Relaxed surfaces of CdZn4Se5 (I-4)

Miller indices refer to the conventional cell with roughly a = 9.1 Å, c = 5.7 Å. A slab's termination, or an adsorbate's site, needn't be the most stable one. Unless it was free, the lattice is the bulk crystal's, which may come from another functional.

A (210) slab (6 Cd, 30 Se and 24 Zn atoms), relaxed in r2SCAN+rVV10:
60
Lattice="5.7376 0 0 0 20.2367 0 0 0 24.7153" pbc="T T F"
Se 4.14 20.177 6.985
Se 4.448 3.897 7.108
Se 4.412 8.262 7.083
Se 4.292 12.179 7.193
Se 4.331 16.179 7.201
Cd 3.21 6.073 7.725
Zn 3.199 1.984 7.764
Zn 3.199 10.165 7.832
Zn 3.193 14.187 7.843
Zn 3.176 18.167 7.809
Zn 5.632 4.034 9.218
Zn 5.628 8.146 9.179
Zn 5.657 12.115 9.193
Zn 5.648 16.181 9.234
Cd 5.611 20.229 9.155
Se 1.281 14.149 9.279
Se 1.427 2.114 9.363
Se 1.231 6.088 9.402
Se 1.357 10.127 9.364
Se 1.417 18.108 9.417
Se 4.125 8.077 11.159
Se 4.224 4.043 11.273
Zn 2.768 6.032 11.336
Se 4.346 12.034 11.305
Se 4.329 16.299 11.335
Se 4.14 0.011 11.391
Zn 2.78 2.05 11.418
Zn 2.798 10.132 11.37
Cd 2.796 14.162 11.45
Zn 2.787 18.207 11.464
Se 1.271 2.013 13.324
Zn 5.656 4.053 13.251
Cd 5.664 8.098 13.265
Zn 5.667 12.129 13.345
Zn 5.649 20.211 13.297
Se 1.46 5.961 13.381
Se 1.477 10.226 13.41
Zn 5.637 16.229 13.379
Se 1.355 18.217 13.442
Se 1.256 14.183 13.556
Se 4.285 4.153 15.298
Se 4.1 16.172 15.313
Se 4.15 8.111 15.437
Se 4.226 12.133 15.351
Se 4.296 20.147 15.353
Zn 2.779 6.08 15.481
Zn 2.788 10.145 15.522
Zn 2.76 14.114 15.537
Zn 2.763 18.227 15.497
Cd 2.743 2.032 15.56
Zn 0.307 4.094 16.906
Zn 0.324 8.074 16.872
Zn 0.33 12.096 16.883
Zn 0.33 0.04 16.951
Cd 0.342 16.187 16.99
Se 1.462 6.081 17.515
Se 1.423 10.082 17.522
Se 1.544 13.999 17.632
Se 1.58 18.363 17.607
Se 1.271 2.083 17.731

A (132) slab (6 Cd, 30 Se and 24 Zn atoms), relaxed in r2SCAN+rVV10 with the first 20 atoms held:
60
Lattice="7.013 0 0 -2.3189 16.5365 0 0 0 24.762" pbc="T T F"
Se 1.115 4.168 11.242
Zn -1.124 13.241 11.348
Zn 5.831 3.343 11.365
Zn 1.15 6.607 11.396
Se 3.496 7.298 11.364
Cd 3.521 9.926 11.375
Se -1.015 10.8 11.398
Se 1.188 14.06 11.375
Zn 1.212 16.513 11.389
Se 5.792 0.9 11.494
Se 4.636 14.094 13.268
Se 2.323 0.688 13.39
Cd 2.347 3.315 13.401
Se 4.825 4.19 13.425
Zn 4.715 6.63 13.374
Se 0.014 7.449 13.401
Zn 0.039 9.902 13.415
Zn 2.339 13.268 13.391
Zn 4.671 16.533 13.423
Se 2.299 10.826 13.52
Se 5.775 0.836 7.013
Se 1.213 3.897 7.142
Se 3.764 7.44 7.179
Se -1.053 10.704 7.203
Se 1.229 14.039 7.237
Zn 6.097 3.056 7.804
Cd 1.494 6.377 7.762
Zn 3.882 9.728 7.807
Zn -0.818 12.982 7.838
Zn 1.474 16.337 7.807
Cd 6.93 0.05 9.237
Zn 2.316 3.335 9.231
Se 2.281 10.793 9.224
Zn 4.666 6.636 9.285
Zn -0.031 9.968 9.281
Zn 2.281 13.251 9.286
Se 2.413 0.886 9.42
Se 4.645 4.159 9.362
Se 4.641 13.954 9.367
Se -0.066 7.524 9.482
Se 3.447 7.508 15.284
Se 5.816 0.854 15.389
Se -1.187 10.649 15.405
Se 1.281 14.131 15.408
Zn 3.484 0.041 15.48
Zn 5.822 3.313 15.527
Se 1.094 4.223 15.541
Zn 1.142 6.696 15.495
Zn 3.466 9.955 15.522
Cd -1.214 13.286 15.527
Zn 0.397 9.732 16.942
Zn 2.62 3.049 16.953
Cd 5.02 6.393 17.016
Zn 2.703 13.045 16.99
Zn -2.052 16.332 16.958
Se 2.375 0.753 17.519
Se 4.728 3.908 17.613
Se 0.267 7.465 17.627
Se 2.453 10.751 17.583
Se 4.68 14.112 17.758

A (100) slab (3 Cd, 15 Se and 12 Zn atoms), relaxed in r2SCAN+rVV10:
30
Lattice="5.7376 0 0 0 9.0501 0 0 0 28.9356" pbc="T T F"
Se 1.486 3.373 7.971
Zn 0.019 5.038 8.379
Se 4.253 6.629 8.885
Zn 0.413 1.909 9.548
Cd 2.89 4.627 9.941
Se 1.522 8.926 9.851
Zn 5.662 7.368 10.806
Se 4.328 2.623 10.919
Zn 2.777 0.801 11.694
Se 1.256 5.502 11.816
Se 4.171 8.077 12.6
Zn 5.688 3.627 12.711
Se 1.505 1.911 13.49
Zn 2.805 6.294 13.552
Cd 5.729 0 14.468
Se 4.243 4.525 14.468
Zn 2.805 2.756 15.383
Se 1.505 7.139 15.446
Zn 5.688 5.423 16.225
Se 4.171 0.973 16.336
Se 1.256 3.549 17.12
Zn 2.777 8.249 17.242
Se 4.328 6.427 18.017
Zn 5.662 1.682 18.129
Cd 2.89 4.424 18.995
Se 1.522 0.124 19.084
Zn 0.413 7.141 19.388
Se 4.253 2.421 20.051
Zn 0.019 4.013 20.557
Se 1.486 5.677 20.965

A (310) slab (8 Cd, 40 Se and 32 Zn atoms), relaxed in r2SCAN+rVV10 with the first 30 atoms held:
80
Lattice="11.4752 0 0 2.8688 14.3095 0 0 0 25.8276" pbc="T T F"
Cd 5.738 11.448 10.805
Cd 11.475 11.448 10.805
Se 7.273 9.339 11.12
Se 13.011 9.339 11.12
Zn 5.741 7.448 11.34
Zn 11.478 7.448 11.34
Se 1.333 5.409 11.558
Se 7.071 5.409 11.558
Zn 5.735 3.397 11.943
Zn 11.472 3.397 11.943
Se 1.434 1.431 12.236
Se 7.172 1.431 12.236
Zn 2.866 13.775 12.529
Zn 8.603 13.775 12.529
Se 4.202 11.762 12.914
Se 9.94 11.762 12.914
Zn 2.872 9.724 13.132
Zn 8.609 9.724 13.132
Se 4.404 7.833 13.352
Se 10.142 7.833 13.352
Cd 2.869 5.724 13.667
Cd 8.606 5.724 13.667
Se 4.404 3.615 13.982
Se 10.142 3.615 13.982
Zn 2.872 1.724 14.202
Zn 8.609 1.724 14.202
Se 7.071 13.995 14.42
Se 12.808 13.995 14.42
Zn 5.735 11.983 14.805
Zn 11.472 11.983 14.805
Se 12.827 9.1 6.958
Se 7.408 4.927 7.456
Se 1.667 5.025 7.465
Zn 12.062 7.127 7.798
Se 7.451 0.674 8.092
Se 1.705 0.788 8.079
Zn 5.737 6.194 8.284
Cd 6.148 2.82 8.417
Cd 11.898 2.987 8.385
Se 10.09 11.163 8.54
Se 4.379 11.162 8.582
Zn 2.602 9.565 8.851
Zn 3.372 13.245 8.944
Zn 9.021 13.209 9.011
Se 10.08 7.153 9.335
Se 4.178 7.33 9.461
Zn 9.053 9.324 9.521
Zn 8.606 5.213 9.627
Zn 2.787 5.263 9.585
Se 4.185 3.241 10.048
Se 9.917 3.186 10.05
Zn 8.589 1.114 10.199
Zn 2.818 1.181 10.185
Se 7.24 13.604 10.535
Se 13.025 13.564 10.492
Se 7.167 9.993 15.067
Se 12.92 9.98 15.089
Zn 5.7 8.061 15.449
Zn 11.455 8.038 15.462
Se 1.349 5.99 15.788
Se 7.072 6.043 15.767
Zn 11.414 3.939 16.047
Zn 5.769 3.994 16.002
Se 1.343 1.886 16.131
Cd 9.04 14.056 16.118
Se 7.273 2.102 16.248
Zn 9.037 10.147 16.552
Zn 3.32 10.229 16.577
Se 4.552 12.193 16.926
Cd 14.025 13.868 16.866
Se 10.334 12.072 16.99
Zn 9.023 6.181 17.155
Zn 3.282 6.325 17.151
Zn 2.856 3.061 17.307
Se 4.424 8.334 17.498
Se 10.124 8.252 17.474
Zn 9.146 2.166 17.879
Se 10.161 4.321 18.066
Se 4.465 4.421 18.088
Se 9.84 0.249 18.891
